Relaxed surfaces of Rb2Si4O9 (P63/m)

Miller indices refer to the conventional cell with roughly a = 6.7 Å, c = 9.8 Å. A slab's termination, or an adsorbate's site, needn't be the most stable one. Unless it was free, the lattice is the bulk crystal's, which may come from another functional.

A (10-10) slab (36 O, 8 Rb and 16 Si atoms), relaxed in r2SCAN:
60
Lattice="6.7418 0 0 0 9.5552 0 0 0 27.5885" pbc="T T F"
O 5.002 7.166 8.213
Rb 0.131 5.28 8.681
Rb 0.131 9.053 8.681
O 6.715 2.389 8.925
Si 3.755 7.166 9.123
O 2.934 5.822 9.421
O 2.934 8.511 9.421
O 4.459 1.042 9.781
O 4.459 3.736 9.781
Si 5.313 2.389 9.926
Si 1.067 2.389 10.233
O 1.899 1.036 10.411
O 1.899 3.741 10.411
Si 3.362 0.05 10.778
Si 3.362 4.727 10.778
O 4.776 5.826 11.099
O 4.776 8.507 11.099
O 6.421 2.389 11.216
O 0.234 7.166 11.28
Si 5.389 7.166 11.706
O 2.398 5.773 11.898
O 2.398 8.56 11.898
Si 1.65 7.166 12.108
O 3.777 1.032 12.203
O 3.777 3.746 12.203
Rb 0.015 0.472 12.995
Si 3.593 2.389 13.013
Rb 0.015 4.306 12.995
O 5.371 7.166 13.364
O 1.201 7.166 13.727
O 2.17 2.389 13.862
O 4.742 2.389 14.225
Rb 3.356 5.249 14.593
Si 6.52 7.166 14.576
Rb 3.356 9.083 14.593
O 6.336 5.81 15.386
O 6.336 8.523 15.386
Si 1.721 2.389 15.481
O 0.973 0.995 15.691
O 0.973 3.782 15.691
Si 4.724 2.389 15.883
O 3.137 2.389 16.309
O 3.692 7.166 16.373
O 5.336 1.048 16.49
O 5.336 3.73 16.49
Si 0.009 4.828 16.81
Si 0.009 9.505 16.81
O 1.472 5.814 17.177
O 1.472 8.519 17.177
Si 2.304 7.166 17.356
Si 4.8 7.166 17.662
O 5.653 5.819 17.807
O 5.653 8.514 17.807
O 0.437 1.044 18.167
O 0.437 3.734 18.167
Si 6.358 2.389 18.465
O 3.398 7.166 18.663
Rb 3.24 0.502 18.907
Rb 3.24 4.275 18.907
O 5.111 2.389 19.375

A (10-10) slab (36 O, 8 Rb and 16 Si atoms), relaxed in r2SCAN with the first 36 atoms held:
60
Lattice="6.7418 0 0 0 9.5552 0 0 0 30.6856" pbc="T T F"
O 1.922 1.018 12.204
O 1.922 3.759 12.204
Si 3.371 0 12.424
Si 3.371 4.778 12.424
O 4.82 5.796 12.643
O 4.82 8.537 12.643
O 0.255 7.166 12.877
Si 5.372 7.166 13.245
O 2.456 5.796 13.569
O 2.456 8.537 13.569
Si 1.659 7.166 13.746
O 3.905 1.018 13.789
O 3.905 3.759 13.789
Rb 0 0.566 14.37
Rb 0 4.212 14.37
Si 3.66 2.389 14.567
O 5.322 7.166 14.895
O 2.206 2.389 15.348
O 1.165 7.166 15.337
O 4.791 2.389 15.791
Si 6.453 7.166 16.119
Rb 3.371 5.344 16.316
Rb 3.371 8.989 16.316
Si 1.712 2.389 16.94
O 6.208 5.796 16.897
O 6.208 8.537 16.897
O 0.915 1.018 17.117
O 0.915 3.759 17.117
Si 4.741 2.389 17.441
O 3.115 2.389 17.808
O 5.293 1.018 18.042
O 5.293 3.759 18.042
Si 0 0 18.262
Si 0 4.778 18.262
O 1.449 5.796 18.482
O 1.449 8.537 18.482
O 0.301 0.989 7.897
O 0.301 3.789 7.897
Rb 4.543 0.201 8.132
Rb 4.543 4.577 8.132
Si 0.289 2.389 8.619
O 5.493 2.389 9.497
O 1.395 2.389 9.92
Si 5.023 2.389 11.029
O 4.197 0.946 11.232
O 4.197 3.831 11.232
Si 1.299 2.389 11.507
O 6.411 2.389 11.973
O 3.701 7.166 18.713
Si 2.072 7.166 19.179
O 5.916 5.724 19.454
O 5.916 8.609 19.454
Si 5.09 7.166 19.656
O 1.975 7.166 20.766
O 4.62 7.166 21.188
Si 3.082 7.166 22.067
Rb 5.57 4.978 22.553
Rb 5.57 9.354 22.553
O 3.07 5.766 22.788
O 3.07 8.567 22.788

A (10-11) slab (54 O, 12 Rb and 24 Si atoms), relaxed in r2SCAN with the first 39 atoms held:
90
Lattice="6.7418 0 0 3.3709 11.1978 0 0 0 30.7039" pbc="T T F"
O 4.82 1.787 12.143
O 2.837 4.952 12.219
O 5.577 8.667 12.674
Rb 3.371 10.733 12.79
O 2.456 1.304 12.932
O 6.997 2.834 13.057
O 8.162 8.436 13.052
Si 5.372 2.643 13.37
O 4.286 6.575 13.469
O 4.82 4.126 13.572
Si 1.659 2.382 13.798
Si 3.371 5.109 13.915
Si 5.082 7.837 14.033
O 1.922 6.093 14.258
O 2.456 3.643 14.361
Si 8.112 7.576 14.46
O 5.322 1.782 14.778
O 6.486 7.384 14.773
O 4.286 8.914 14.898
Rb 6.742 10.684 15.041
O 1.165 1.552 15.156
O 3.905 5.266 15.611
O 8.663 8.432 15.688
Si 6.453 1.144 15.823
O 9.578 10.767 15.772
Rb 6.742 4.577 15.871
Si 3.371 9.186 16.406
Rb 3.371 2.597 16.941
Si 3.66 6.03 16.989
O 3.905 7.605 17.04
O 4.82 9.94 17.125
O 6.208 1.908 17.201
O 2.206 5.623 17.657
Rb 6.742 7.688 17.772
O 9.198 9.458 17.914
O 4.791 5.392 18.034
O 6.997 10.988 18.039
Si 5.372 10.796 18.352
O 7.657 3.531 18.451
Rb 5.868 1.974 7.519
O 5.992 4.702 7.838
O 3.32 5.744 7.776
O 1.203 0.466 8.134
O 7.768 7.204 8.249
Si 4.899 5.592 8.505
Si 1.884 5.932 8.45
O 5.351 7.128 8.763
O 7.693 9.513 8.87
Si 6.551 8.265 9.137
O 5.333 9.371 9.511
Si 4.662 10.889 9.47
O 1.815 5.114 9.818
O 4.272 0.914 9.895
Si 8.215 10.617 9.93
O 4.4 5.02 10.019
O 9.826 10.515 10.059
O 2.84 2.865 10.674
Si 3.057 4.427 10.741
O 7.044 7.755 10.692
O 1.968 0.425 10.784
Rb 3.464 7.763 10.844
Si 3.27 1.391 11.261
O 7.599 10.195 11.445
Rb 6.642 5.288 11.855
Si 7.025 8.78 11.935
O 1.555 1.124 18.412
Si 6.924 1.951 18.83
Si 8.393 10.543 18.788
Si 1.65 4.839 18.983
O 5.841 0.655 19.253
Si 4.61 4.83 19.591
O 7.474 5.959 19.644
O 5.339 3.388 19.77
O 3.009 4.522 19.839
O 5.252 10.041 19.772
O 7.871 9.832 20.181
Rb 3.177 7.861 20.401
O 7.298 2.145 20.507
O 6.171 7.853 20.708
O 5.072 5.777 20.794
Si 6.38 9.435 20.898
Rb 3.204 1.522 21.065
Si 6.794 6.26 21.173
Si 6.236 3.152 21.265
O 6.993 4.52 21.652
O 7.893 6.782 22.2
O 6.12 10.211 22.227
Rb 9.932 11.078 22.262
O 5.346 2.47 22.358
Rb 2.804 4.892 22.949

A (11-22) slab (72 O, 16 Rb and 32 Si atoms), relaxed in r2SCAN with the first 56 atoms held:
120
Lattice="11.6942 0 0 0 11.6772 0 0 0 29.7566" pbc="T T F"
O 4.731 2.471 12.341
O 3.1 4.474 12.274
O 0.601 4.693 12.285
Si 4.702 0.821 12.382
O 10.431 2.925 12.549
Rb 8.27 7.785 12.45
Rb 2.423 9.731 12.45
O 6.14 0.22 12.721
O 8.331 1.365 13.147
O 0.021 11.457 13.107
Si 4.079 3.695 13.265
O 9.907 5.385 13.292
O 5.56 6.984 13.544
O 8.112 10.532 13.459
O 3.765 0.454 13.71
Si 9.593 2.143 13.737
O 5.34 4.474 13.855
O 1.957 6.058 13.895
O 7.532 5.619 14.281
O 3.241 2.914 14.453
Si 8.969 5.017 14.621
Rb 11.249 7.785 14.552
Rb 5.402 9.731 14.552
O 1.377 1.145 14.718
O 10.571 1.365 14.728
O 8.941 3.367 14.662
Si 0.017 0 14.878
Si 2.956 1.322 14.857
Si 5.864 5.839 14.878
Si 8.773 10.355 14.9
O 1.157 10.312 15.029
O 10.352 10.532 15.039
Si 2.759 6.66 15.136
O 2.788 8.31 15.095
Rb 6.327 1.946 15.205
Rb 0.479 3.892 15.205
O 8.487 8.764 15.304
O 4.197 6.058 15.475
O 9.771 5.619 15.861
O 6.388 7.204 15.902
Si 2.136 9.534 16.019
O 7.963 11.223 16.047
O 6.169 4.693 16.213
O 3.616 1.145 16.298
O 1.822 6.292 16.464
Si 7.649 7.982 16.492
O 0.013 0.22 16.65
O 3.397 10.312 16.609
O 5.588 11.457 17.035
O 1.297 8.752 17.207
Rb 9.305 1.946 17.306
Rb 3.458 3.892 17.306
O 6.997 9.206 17.416
Si 7.026 10.856 17.375
O 11.127 6.984 17.472
O 8.628 7.204 17.482
Rb 3.347 8.767 7.997
Rb 8.09 10.386 7.983
O 1.454 10.827 8.134
O 5.71 6.614 8.255
O 10.519 9.945 8.543
Si 0.277 10.29 9.021
O 5.362 10.047 9.127
Rb 2.53 1.205 9.322
Si 6.523 6.851 9.531
O 8.055 5.937 9.552
O 0.908 8.805 9.743
Si 9.522 6.022 10.045
O 7.147 8.301 9.955
O 10.41 7.282 10.179
Si 6.109 9.584 10.402
O 0.192 11.215 10.478
O 10.059 4.71 10.733
Si 0.045 8.105 10.868
O 5.889 6.292 10.983
O 7.24 10.622 10.997
O 4.015 0.161 11.153
Rb 7.041 3.737 11.58
O 5.266 8.769 11.65
O 9.447 11.489 11.585
O 0.918 7.005 11.67
Si 10.963 10.932 11.78
O 3.372 6.886 11.875
O 11.006 9.177 11.878
Si 4.971 7.176 12.046
Si 10.762 4.448 12.229
Si 7.84 11.568 12.245
Si 2.051 5.822 12.287
Si 3.799 0.086 17.493
Si 9.752 5.848 17.477
Si 6.787 4.522 17.704
Si 1.072 7.152 17.704
O 8.382 4.763 17.798
O 0.656 2.462 17.942
Si 0.759 0.798 17.965
O 10.774 4.59 18.011
O 6.472 2.832 18.063
O 2.25 0.206 18.195
Rb 10.492 9.579 18.225
O 7.871 11.386 18.676
O 4.487 1.04 18.759
O 5.915 5.307 18.811
Si 11.588 3.574 18.997
O 1.714 6.909 19.089
O 11.537 0.34 19.285
Si 5.532 2.161 19.266
Rb 4.267 7.618 19.389
O 10.386 2.591 19.674
Si 7.921 0.597 19.991
O 4.845 3.328 20.101
O 0.79 4.152 20.107
O 6.592 1.324 20.312
Si 5.842 4.754 20.448
Si 10.884 1.251 20.518
O 9.272 0.529 20.729
O 7.256 4.213 20.875
O 4.925 5.758 21.226
Rb 2.683 4.372 21.818
O 11.498 1.425 21.907
Rb 9.663 4.177 21.909

A (11-20) slab (72 O, 16 Rb and 32 Si atoms), relaxed in r2SCAN with the first 45 atoms held:
120
Lattice="9.5552 0 0 0 11.6772 0 0 0 29.178" pbc="T T F"
O 2.389 8.764 12.157
O 5.796 6.984 12.406
O 8.537 6.984 12.406
O 5.796 4.474 12.787
O 8.537 4.474 12.787
Si 7.166 3.695 13.032
O 2.389 11.223 13.066
Rb 0.566 1.946 13.322
Rb 4.212 1.946 13.322
Si 0 5.839 13.322
Si 4.778 5.839 13.322
Rb 5.344 9.731 13.322
Rb 8.989 9.731 13.322
O 7.166 0.454 13.577
Si 2.389 7.982 13.611
O 1.018 7.204 13.856
O 3.759 7.204 13.856
O 1.018 4.693 14.237
O 3.759 4.693 14.237
O 7.166 2.914 14.486
O 2.389 9.206 14.742
Si 2.389 10.856 14.692
O 5.796 6.058 14.771
O 8.537 6.058 14.771
Si 7.166 1.322 14.981
Si 2.389 4.517 15.033
O 1.018 11.457 15.243
O 3.759 11.457 15.243
Si 7.166 6.66 15.322
O 7.166 8.31 15.272
O 2.389 2.925 15.528
O 5.796 1.145 15.777
O 8.537 1.145 15.777
O 5.796 10.312 16.158
O 8.537 10.312 16.158
O 2.389 5.385 16.437
Si 7.166 9.534 16.403
Si 0 0 16.692
Si 4.778 0 16.692
Rb 5.344 3.892 16.692
Rb 8.989 3.892 16.692
Rb 0.566 7.785 16.692
Rb 4.212 7.785 16.692
O 7.166 6.292 16.948
Si 2.389 2.143 16.982
Rb 9.426 6.859 7.384
Rb 3.626 8.305 7.356
Rb 5.779 2.955 7.497
O 7.252 5.235 7.815
O 1.12 8.904 8.294
Si 3.198 5.093 8.399
O 6.374 7.724 8.423
O 2.86 10.856 8.508
O 3.118 3.39 8.608
O 0.278 11.453 8.644
O 5.337 0.417 8.751
O 4.791 5.539 8.753
Si 6.346 6.081 8.789
O 7.35 10.287 8.922
Si 1.378 10.283 8.96
O 7.854 1.257 9.089
O 4.937 9.696 9.311
Si 6.77 0.051 9.378
Si 6.391 9.027 9.424
Si 4.059 11.288 9.538
O 0.9 2.089 9.632
Si 9.37 0.895 9.688
O 2.293 5.584 9.692
Si 2.522 2.492 9.845
O 3.372 1.167 10.031
Rb 9.001 4.377 9.997
O 7.005 6.05 10.293
O 1.338 10.466 10.621
O 7.037 8.584 10.854
O 6.492 0.033 11.02
O 3.897 10.773 11.119
O 2.459 3.428 11.181
O 8.943 0.598 11.297
Si 2.419 5.131 11.29
Si 7.139 7.068 11.586
Si 2.497 10.3 11.725
O 7.19 2.464 11.902
O 1.021 5.572 11.908
O 3.767 5.637 11.908
Si 7.447 0.89 11.992
O 1.024 1.358 17.17
O 3.757 1.36 17.197
O 1.039 10.526 17.679
O 3.762 10.529 17.679
O 7.167 8.777 17.846
O 8.526 0.219 18.094
O 5.805 0.265 18.086
O 2.421 3.366 18.104
Si 2.386 4.984 18.051
Si 7.176 7.209 18.325
O 2.402 8.338 18.283
Si 2.401 10.023 18.331
O 7.198 2.508 18.638
O 1.062 5.571 18.713
O 3.716 5.593 18.674
Si 7.181 0.831 18.771
O 5.847 7.13 19.21
O 8.519 7.105 19.172
O 5.89 4.653 19.278
O 8.511 4.629 19.575
Si 7.161 3.73 19.783
Si 0.003 6.04 19.947
Si 4.822 5.982 19.886
Si 2.42 8.112 19.937
O 2.434 9.843 20.032
Rb 5.378 9.902 20.108
Rb 9.096 10.156 20.239
O 7.066 0.348 20.299
Rb 4.401 2.243 20.352
O 3.771 7.424 20.422
O 1.036 7.475 20.4
O 6.904 3.134 21.231
O 4.871 5.393 21.376
O 9.457 5.63 21.495
Rb 7.21 5.076 22.928

A (11-20) slab (72 O, 16 Rb and 32 Si atoms), relaxed in r2SCAN with the first 45 atoms held:
120
Lattice="9.5552 0 0 0 11.6772 0 0 0 29.178" pbc="T T F"
O 2.389 8.764 12.157
O 5.796 6.984 12.406
O 8.537 6.984 12.406
O 5.796 4.474 12.787
O 8.537 4.474 12.787
Si 7.166 3.695 13.032
O 2.389 11.223 13.066
Rb 0.566 1.946 13.322
Rb 4.212 1.946 13.322
Si 0 5.839 13.322
Si 4.778 5.839 13.322
Rb 5.344 9.731 13.322
Rb 8.989 9.731 13.322
O 7.166 0.454 13.577
Si 2.389 7.982 13.611
O 1.018 7.204 13.856
O 3.759 7.204 13.856
O 1.018 4.693 14.237
O 3.759 4.693 14.237
O 7.166 2.914 14.486
O 2.389 9.206 14.742
Si 2.389 10.856 14.692
O 5.796 6.058 14.771
O 8.537 6.058 14.771
Si 7.166 1.322 14.981
Si 2.389 4.517 15.033
O 1.018 11.457 15.243
O 3.759 11.457 15.243
Si 7.166 6.66 15.322
O 7.166 8.31 15.272
O 2.389 2.925 15.528
O 5.796 1.145 15.777
O 8.537 1.145 15.777
O 5.796 10.312 16.158
O 8.537 10.312 16.158
O 2.389 5.385 16.437
Si 7.166 9.534 16.403
Si 0 0 16.692
Si 4.778 0 16.692
Rb 5.344 3.892 16.692
Rb 8.989 3.892 16.692
Rb 0.566 7.785 16.692
Rb 4.212 7.785 16.692
O 7.166 6.292 16.948
Si 2.389 2.143 16.982
Rb 9.446 6.841 7.412
Rb 3.63 8.306 7.355
Rb 5.78 2.953 7.497
O 7.251 5.234 7.815
O 1.126 8.904 8.295
Si 3.199 5.091 8.4
O 6.373 7.724 8.424
O 2.862 10.86 8.508
O 3.118 3.389 8.609
O 0.278 11.451 8.643
O 5.338 0.417 8.75
O 4.791 5.539 8.753
Si 6.346 6.081 8.789
O 7.35 10.287 8.922
Si 1.381 10.283 8.96
O 7.856 1.256 9.089
O 4.937 9.697 9.311
Si 6.771 0.051 9.378
Si 6.391 9.027 9.424
Si 4.061 11.289 9.538
O 0.903 2.085 9.632
Si 9.371 0.892 9.688
O 2.292 5.584 9.691
Si 2.523 2.492 9.846
O 3.376 1.169 10.033
Rb 8.993 4.366 10.006
O 7.006 6.05 10.292
O 1.339 10.467 10.621
O 7.037 8.584 10.854
O 6.492 0.033 11.02
O 3.898 10.773 11.119
O 2.459 3.429 11.18
O 8.943 0.597 11.297
Si 2.418 5.131 11.29
Si 7.139 7.067 11.587
Si 2.497 10.3 11.725
O 7.192 2.464 11.901
O 1.02 5.572 11.907
O 3.766 5.637 11.907
Si 7.447 0.89 11.993
O 1.024 1.358 17.169
O 3.758 1.361 17.195
O 1.038 10.528 17.678
O 3.761 10.53 17.677
O 7.173 8.776 17.845
O 8.525 0.22 18.094
O 5.808 0.261 18.083
O 2.418 3.367 18.103
Si 2.394 4.985 18.051
Si 7.171 7.208 18.326
O 2.398 8.34 18.28
Si 2.399 10.025 18.33
O 7.196 2.507 18.64
O 1.086 5.592 18.719
O 3.737 5.579 18.663
Si 7.179 0.831 18.772
O 5.839 7.143 19.208
O 8.51 7.089 19.177
O 5.922 4.672 19.298
O 8.555 4.603 19.54
Si 7.192 3.733 19.782
Si 0.004 6.029 19.945
Si 4.819 5.99 19.888
Si 2.408 8.113 19.934
O 2.429 9.845 20.03
Rb 5.368 9.909 20.108
Rb 9.091 10.144 20.238
O 7.07 0.341 20.297
Rb 4.406 2.314 20.403
O 3.759 7.421 20.412
O 1.023 7.485 20.403
O 6.936 3.153 21.234
O 4.843 5.392 21.374
O 9.45 5.63 21.495
Rb 7.181 5.116 22.926
